Relaxed structures from a DFT study of the aqueous cleavage of the Si-N bond of Si(NH2)3-N(SiH3)2 (a cluster model of silicon nitride) by water (helped by ethylenediamine); 3 further explicit waters

They can include metastable forms and fragments. Learned potentials proposed many of the starting structures.

The reactants' complex (2 C, 28 H, 6 N, 4 O and 3 Si atoms, singlet), relaxed in B3LYP-D4 in a continuum of water:
43
pbc="F F F"
N 1.092 -0.631 0.973
Si -0.213 0.151 1.798
N -0.755 1.701 1.317
N -1.577 -0.88 1.53
N 0.332 0.3 3.447
Si -0.225 1.645 4.405
Si 1.283 -0.991 4.132
O -0.446 -2.433 -2.099
N 1.424 -0.965 -3.549
C 1.862 0.258 -2.858
C 0.681 1.048 -2.299
N -0.265 1.591 -3.282
O -2.464 -0.73 -1.149
O -2.326 2.045 -1.572
O 0.574 -3.431 0.293
H 1.009 -0.702 -0.041
H 2.036 -0.308 1.189
H 0.213 -3.117 -0.571
H -0.136 2.506 1.397
H -2.438 -0.619 2.01
H -1.42 -1.88 1.657
H 0.273 2.943 3.885
H -1.707 1.709 4.465
H 0.292 1.477 5.785
H 0.742 -2.309 3.72
H 1.242 -0.898 5.611
H 2.704 -0.926 3.704
H 0.234 -1.902 -2.61
H -1.139 -1.784 -1.837
H 2.232 -1.547 -3.777
H 0.991 -0.734 -4.446
H 2.47 0.914 -3.511
H 2.502 -0.04 -2.012
H 0.11 0.401 -1.617
H 1.067 1.886 -1.697
H -1.33 1.786 0.479
H 0.183 2.293 -3.874
H -2.466 0.235 -1.34
H -2.16 -0.786 -0.204
H -3.092 2.455 -2.001
H -1.608 2.004 -2.283
H 0.832 -2.595 0.737
H -0.613 0.859 -3.904

The products' complex (2 C, 28 H, 6 N, 4 O and 3 Si atoms, singlet), relaxed in B3LYP-D4 in a continuum of water:
43
pbc="F F F"
N 0.766 0.814 3.369
Si 1.545 0.716 1.827
N 3.153 0.208 2.197
N 1.831 2.228 0.968
N -2.104 0.414 1.213
Si -2.537 1.996 0.706
Si -3.071 -0.905 1.738
O 0.805 -3.224 -1.807
N -1.26 -1.736 -2.955
C -1.423 -0.41 -2.344
C -0.17 0.442 -2.484
N 0.985 -0.112 -1.735
O 0.619 -0.183 0.867
O 3.158 1.772 -1.421
O 0.293 -2.756 0.916
H 1.166 1.401 4.098
H -0.25 0.881 3.385
H 3.289 -0.597 2.805
H 3.859 0.214 1.463
H 2.347 2.937 1.49
H 0.984 2.671 0.607
H -2.828 2.11 -0.752
H -3.757 2.439 1.43
H -1.419 2.931 0.996
H -4.417 -0.394 2.104
H -2.465 -1.574 2.919
H -3.252 -1.955 0.696
H 0.037 -2.749 -2.235
H 0.65 -3.116 -0.841
H -1.144 -1.646 -3.968
H -2.109 -2.286 -2.816
H -1.659 -0.544 -1.278
H -2.257 0.161 -2.789
H -0.363 1.449 -2.088
H 0.116 0.541 -3.542
H 1.219 -1.067 -2.036
H 1.827 0.485 -1.845
H 0.799 -0.147 -0.665
H -1.095 0.181 1.066
H 4.012 1.359 -1.226
H 2.741 1.95 -0.522
H 0.936 -3.143 1.528
H 0.447 -1.755 0.962

An intermediate (2 C, 28 H, 6 N, 4 O and 3 Si atoms, singlet), relaxed in B3LYP-D4 in a continuum of water:
43
pbc="F F F"
N 0.051 -0.799 -2.063
Si 0.445 -1.146 -0.423
N 2.414 -0.97 -0.975
N -1.496 -1.283 -0.031
N 0.696 -2.872 -0.076
Si 1.034 -3.338 1.552
Si 0.533 -3.987 -1.386
O 1.489 2.389 0.146
N -2.513 1.472 0.006
C -1.909 2.235 -1.089
C -1.733 3.733 -0.837
N -0.821 3.99 0.289
O -0.911 0.732 2.651
O 2.904 0.076 2.253
O 0.706 -0.15 0.812
H -0.898 -0.636 -2.383
H 2.648 -0.007 -1.234
H 2.702 -1.569 -1.753
H 3.014 -1.205 -0.181
H -2 -1.93 -0.642
H -1.975 -0.354 -0.085
H 0.013 -2.809 2.495
H 2.358 -2.85 2.021
H 1.034 -4.819 1.655
H 0.798 -5.363 -0.893
H -0.832 -3.969 -1.979
H 1.494 -3.703 -2.485
H -1.636 -1.622 0.924
H -0.319 1.094 3.326
H -3.473 1.779 0.175
H -2.001 1.6 0.882
H -0.925 1.793 -1.312
H -2.53 2.1 -1.989
H -2.726 4.199 -0.686
H -1.296 4.189 -1.741
H -1.276 3.762 1.176
H 0.675 2.962 0.195
H 0.731 -0.514 -2.761
H -0.293 0.369 1.936
H 3.173 0.995 2.113
H 2.077 -0.031 1.691
H -0.6 4.986 0.342
H 1.174 1.474 0.363

An intermediate (2 C, 28 H, 6 N, 4 O and 3 Si atoms, singlet), relaxed in B3LYP-D4 in a continuum of water:
43
pbc="F F F"
N -0.69 0.803 0.297
Si 0.874 0.465 1.062
N 2.141 -0.582 0.39
N 0.13 -1.003 1.914
N 1.26 1.415 2.543
Si 1.226 3.14 2.453
Si 1.6 0.614 4.03
O 1.181 -2.44 -1.513
N -0.61 -0.277 -2.291
C -1.892 -0.302 -3.036
C -3.053 -0.81 -2.195
N -2.833 -2.173 -1.7
O -0.91 -2.937 0.223
O 1.508 1.847 0.01
O 1.405 1.717 -2.652
H -0.868 1.775 0.049
H -1.512 0.421 0.759
H 2.971 -0.13 0.012
H 2.436 -1.366 0.97
H -0.627 -0.78 2.562
H 0.769 -1.618 2.418
H 2.447 3.772 1.879
H 1.118 3.669 3.844
H 0.046 3.663 1.72
H 2.338 1.541 4.931
H 0.397 0.162 4.784
H 2.466 -0.578 3.831
H 0.466 -2.8 -0.935
H 1.574 -1.736 -0.925
H -0.72 0.091 -1.291
H 0.081 0.368 -2.72
H -2.109 0.725 -3.363
H -1.755 -0.921 -3.936
H -3.962 -0.723 -2.818
H -3.194 -0.146 -1.327
H -2.725 -2.819 -2.487
H -0.147 -1.2 -2.212
H -1.572 -2.56 -0.417
H -0.588 -2.18 0.808
H -3.662 -2.489 -1.194
H 2.454 2.002 0.139
H 1.425 1.794 -1.651
H 1.116 2.585 -2.968

An intermediate (2 C, 28 H, 6 N, 4 O and 3 Si atoms, singlet), relaxed in B3LYP-D4 in a continuum of water:
43
pbc="F F F"
N -0.055 -1.836 -0.25
Si 1.208 -0.702 -0.523
N 2.496 -2.53 -0.336
N 2.111 -0.522 -2.006
N 2.003 -0.151 0.966
Si 1.458 -0.795 2.473
Si 3.294 0.986 0.823
O -3.898 -0.77 -1.328
N -0.611 2.463 1.076
C -1.623 1.979 2.03
C -2.524 0.919 1.4
N -3.301 1.367 0.236
O 0.191 -1.488 -3.952
O 0.206 0.647 -0.853
O -1.678 0.238 -2.758
H -1.02 -1.551 -0.385
H 0.046 -2.842 -0.191
H 2.296 -3.06 0.515
H 3.484 -2.273 -0.287
H 2.129 0.412 -2.409
H 3.001 -0.988 -2.161
H 1.654 -2.268 2.56
H 0.023 -0.535 2.737
H 2.245 -0.175 3.57
H 3.64 1.527 2.161
H 4.526 0.377 0.249
H 2.927 2.123 -0.06
H 2.397 -3.182 -1.119
H -3.679 -1.563 -0.817
H -0.052 1.24 -0.091
H 0.173 2.885 1.573
H -1.1 1.522 2.883
H -2.243 2.803 2.432
H -3.23 0.546 2.16
H -1.904 0.063 1.09
H -4.006 2.053 0.515
H -0.998 3.203 0.487
H -3.775 0.004 -0.686
H -0.564 -0.948 -3.624
H 0.913 -1.244 -3.322
H -2.696 1.832 -0.444
H -2.441 -0.188 -2.308
H -1.025 0.423 -2.03

An intermediate (2 C, 28 H, 6 N, 4 O and 3 Si atoms, singlet), relaxed in B3LYP-D4 in a continuum of water:
43
pbc="F F F"
N 2.012 1.679 -0.285
Si 0.693 0.268 0.127
N -0.561 1.338 -0.373
N 1.587 -0.813 -0.889
N 1.031 0.365 1.866
Si 1.716 -0.966 2.733
Si 0.352 1.693 2.745
O 0.681 -0.028 -3.583
N -2.435 -1.741 -1.234
C -3.594 -1.903 -0.331
C -3.721 -0.778 0.697
N -2.702 -0.852 1.764
O 4.293 0.311 -2.496
O -0.522 -1.113 0.408
O 2.343 1.947 -3.034
H 1.788 2.566 0.173
H 2.938 1.415 0.061
H -0.389 2.22 -0.844
H -1.523 1.035 -0.482
H 1.464 -1.815 -0.773
H 2.532 -0.597 -1.201
H 2.72 -0.489 3.72
H 2.383 -1.898 1.794
H 0.699 -1.741 3.5
H 0.728 3 2.148
H -1.131 1.651 2.841
H 0.885 1.641 4.133
H 1.275 0.781 -3.509
H 0.828 -0.445 -2.706
H -1.136 -1.406 -0.386
H -2.6 -0.962 -1.878
H -4.538 -1.951 -0.901
H -3.485 -2.867 0.193
H -4.74 -0.815 1.118
H -3.617 0.197 0.193
H -2.877 -1.665 2.361
H -2.327 -2.573 -1.817
H 4.754 0.693 -1.736
H 3.567 0.989 -2.729
H -2.763 -0.031 2.37
H -1.29 -0.95 1.107
H 2.116 1.879 -1.315
H 2.566 2.735 -3.547
